Relaxed structures from a DFT study of these cases:
- rock-salt MgO with 8 Ca for Mg in 16 formula units; one quasi-random cell, stress-free
- rock-salt CaO; stress-free

They can include metastable forms, forms that only their symmetry keeps from distorting, and reference structures, such as a clean host or a free molecule. Many lattices were held, and may come from another functional. Learned potentials proposed many of the starting structures, and made any amorphous part.

A crystal, started in the rock salt structure (8 Ca, 8 Mg and 16 O atoms), relaxed in PBEsol with the lattice free:
32
Lattice="4.5035 4.5095 4.5108 4.5191 4.5098 -4.5266 -4.5187 4.5249 -4.511" pbc="T T T"
Mg 2.295 6.776 -4.611
O 2.322 8.931 -4.621
O -0.032 6.778 -4.514
O 4.572 8.933 -2.457
Ca -2.259 4.522 -2.359
O 4.492 4.616 -2.368
Mg -0.026 6.781 -2.368
O 2.237 6.772 -2.378
Mg 4.479 6.814 -2.433
Ca 2.217 9.002 -2.359
Ca 4.528 11.24 -2.361
O 2.129 2.256 -2.256
O -0.03 4.51 -2.26
Ca 2.201 4.544 -2.328
O 0.059 6.683 -0.196
Ca 6.734 6.768 -0.16
O 6.735 9.124 -0.205
O -0.029 2.349 -0.098
Mg 2.163 2.327 -0.057
Mg 0.004 4.481 -0.103
Ca 4.448 4.51 -0.076
Mg 2.23 6.72 -0.105
O 4.38 6.769 -0.104
O 2.213 9.014 -0.1
Ca 4.472 9.026 -0.1
O 2.134 4.517 -0.014
O 2.223 2.348 2.058
Mg 2.228 4.513 2.116
O 4.386 4.497 2.155
O 2.317 6.68 2.156
Mg 4.434 6.775 2.213
Ca 4.48 4.543 4.384

A crystal, started in the rock salt structure (8 Ca, 8 Mg and 16 O atoms), relaxed in r2SCAN+rVV10 with the lattice free:
32
Lattice="4.4957 4.504 4.5049 4.5162 4.5044 -4.5257 -4.5152 4.5239 -4.5053" pbc="T T T"
Mg 2.304 6.77 -4.609
O 2.327 8.914 -4.619
O -0.047 6.773 -4.502
O 4.572 8.918 -2.465
Ca -2.257 4.52 -2.357
O 4.488 4.624 -2.369
Mg -0.028 6.777 -2.369
O 2.235 6.766 -2.388
Mg 4.475 6.811 -2.442
Ca 2.212 8.994 -2.358
Ca 4.522 11.229 -2.359
O -0.031 4.505 -2.251
Ca 2.199 4.542 -2.328
O 2.118 2.254 -2.245
O 0.061 6.671 -0.203
Ca 6.725 6.759 -0.165
O 6.726 9.123 -0.217
Mg 2.158 2.34 -0.054
O -0.026 2.352 -0.098
Mg 0.005 4.477 -0.104
Ca 4.444 4.506 -0.078
Mg 2.226 6.714 -0.105
O 4.367 6.762 -0.102
O 2.206 8.983 -0.101
Ca 4.464 9.017 -0.102
O 2.125 4.516 -0.01
O 2.216 2.351 2.048
Mg 2.224 4.511 2.111
O 4.371 4.489 2.151
O 2.317 6.668 2.158
Mg 4.423 6.77 2.215
Ca 4.474 4.535 4.377

A crystal, started in the rock salt structure (8 Ca, 8 Mg and 16 O atoms), relaxed in LDA with the lattice free:
32
Lattice="4.4506 4.4567 4.4581 4.4663 4.4569 -4.474 -4.4659 4.4722 -4.4583" pbc="T T T"
Mg 2.267 6.697 -4.559
O 2.296 8.826 -4.567
O -0.031 6.699 -4.461
Mg 4.427 6.733 -2.403
O 4.519 8.827 -2.429
Ca -2.233 4.469 -2.331
Ca 2.176 4.49 -2.301
O 4.439 4.565 -2.34
Mg -0.026 6.701 -2.339
O 2.21 6.693 -2.35
Ca 2.191 8.897 -2.332
Ca 4.474 11.11 -2.334
O 2.103 2.23 -2.229
O -0.03 4.458 -2.233
O 0.059 6.604 -0.194
Ca 6.656 6.688 -0.157
O 6.656 9.019 -0.205
O -0.029 2.322 -0.097
Mg 2.139 2.297 -0.058
Mg 0.003 4.429 -0.101
Ca 4.397 4.457 -0.076
Mg 2.202 6.641 -0.104
O 4.328 6.69 -0.103
O 2.187 8.912 -0.099
Ca 4.42 8.921 -0.099
O 2.108 4.464 -0.013
O 2.198 2.321 2.034
O 4.333 4.445 2.13
Mg 2.201 4.461 2.092
O 2.29 6.601 2.13
Mg 4.383 6.695 2.187
Ca 4.427 4.49 4.333
